Relaxed structures: In0.1875Ga0.8125As0.6875Sb0.3125/Al0.5625Ga0.4375As0.4375Sb0.5625 on InP(001)

Each layer is strained to the substrate's lattice, and an alloy is one quasirandom cell.

A superlattice of the two layers (Al14As28Ga30In4Sb20), relaxed in r2SCAN:
96
Lattice="8.3226 0 0 0 8.3226 0 0 0 35.4986" pbc="T T T"
In 0.082 0.011 0.72
Ga 0.039 4.151 0.784
Ga 4.14 4.166 0.888
Ga 4.064 8.318 0.881
As 6.253 4.151 2.217
As 2.082 4.158 2.265
As 2.126 0.005 2.351
Sb 6.189 0.013 2.356
Ga 2.105 2.101 3.695
Ga 6.238 6.114 3.715
Ga 2.094 6.225 3.672
Ga 6.226 2.213 3.773
As 0.008 6.151 5.022
As 0.029 2.178 5.062
As 4.161 6.224 5.084
As 4.138 2.098 5.169
Ga 0.074 4.185 6.47
Ga 4.08 4.206 6.488
In 8.298 8.308 6.531
Ga 4.174 8.271 6.555
As 2.074 4.278 7.875
Sb 6.236 4.172 7.987
As 2.159 8.201 7.989
As 6.16 8.295 8.084
In 2.119 2.126 9.341
Ga 2.035 6.185 9.438
Ga 6.185 2.006 9.479
Ga 6.297 6.295 9.554
As 0.038 6.148 10.924
Sb 8.268 2.169 11.01
Sb 4.13 6.222 11.054
Sb 4.192 2.101 11.151
In 0.114 8.21 12.52
Ga 8.31 4.267 12.581
Ga 4.047 8.296 12.629
Ga 4.187 4.195 12.712
As 2.066 4.194 14.021
As 6.268 4.215 14.092
As 2.149 8.308 14.141
Sb 6.179 8.294 14.102
Ga 2.086 2.117 15.431
Ga 6.246 2.168 15.518
Ga 2.105 6.221 15.478
Ga 6.227 6.176 15.597
As 0.036 2.089 16.844
As 4.133 2.111 16.882
As 0.04 6.244 16.869
As 4.126 6.22 16.942
Ga 0.068 0.008 18.231
Al 0.04 4.162 18.198
Ga 4.078 0.015 18.296
Al 4.133 4.151 18.293
As 2.035 0.005 19.734
Sb 6.271 0.002 19.786
Sb 6.288 4.166 19.808
Sb 2.045 4.162 19.864
Al 1.969 1.938 21.27
Al 1.985 6.39 21.282
Ga 6.353 2.077 21.374
Al 6.359 6.25 21.41
As 0.039 2.039 22.81
Sb 4.138 2.047 22.787
As 0.052 6.287 22.825
Sb 4.133 6.288 22.844
Al 0.103 4.155 24.152
Al 0.009 0.01 24.257
Ga 4.174 0.039 24.434
Al 4.03 4.138 24.357
As 2.036 0.024 25.707
As 6.301 0.025 25.717
As 2.006 4.131 25.733
Sb 6.284 4.148 25.74
Al 2.055 6.256 27.04
Ga 6.354 1.96 27.242
Ga 1.987 2.053 27.156
Ga 6.262 6.373 27.17
As 0.037 2.017 28.682
Sb 4.142 2.023 28.688
Sb 0.032 6.279 28.699
Sb 4.126 6.304 28.681
Al 8.313 4.036 30.082
Ga 0.101 0.084 30.237
Al 4.181 4.163 30.195
Ga 4.041 0.005 30.373
Sb 2.048 4.149 31.697
As 2.013 0.02 31.817
Sb 6.288 0.017 31.792
Sb 6.284 4.137 31.755
Al 1.969 6.298 33.233
Al 1.987 2.035 33.258
Ga 6.322 2.091 33.383
Al 6.366 6.222 33.362
Sb 4.125 2.076 34.825
As 0.038 2.184 34.752
As 0.048 6.138 34.765
Sb 4.128 6.248 34.793
